Relaxed crystal structures

Li4Ir7As6 (Im-3m), relaxed in r2SCAN:
{"group": "Im-3m", "cell": {"a": 7.995}, "sites": [["Li", "8c", 0.25, 0.25, 0.25], ["Ir", "2a", 0, 0, 0], ["Ir", "12d", 0.25, 0, 0.5], ["As", "12e", 0.3113, 0, 0]]}

Li4Pt7As6 (Im-3m), relaxed in r2SCAN:
{"group": "Im-3m", "cell": {"a": 8.18}, "sites": [["Li", "8c", 0.25, 0.25, 0.25], ["Pt", "2a", 0, 0, 0], ["Pt", "12d", 0.25, 0, 0.5], ["As", "12e", 0.3156, 0, 0]]}

Ir7Zn4As6 (Im-3m), relaxed in r2SCAN:
{"group": "Im-3m", "cell": {"a": 8.061}, "sites": [["Zn", "8c", 0.25, 0.25, 0.25], ["Ir", "2a", 0, 0, 0], ["Ir", "12d", 0.25, 0, 0.5], ["As", "12e", 0.3124, 0, 0]]}

Yb4Ir7As6 (Im-3m), relaxed in r2SCAN:
{"group": "Im-3m", "cell": {"a": 8.333}, "sites": [["Yb", "8c", 0.25, 0.25, 0.25], ["Ir", "2a", 0, 0, 0], ["Ir", "12d", 0.25, 0, 0.5], ["As", "12e", 0.3191, 0, 0]]}
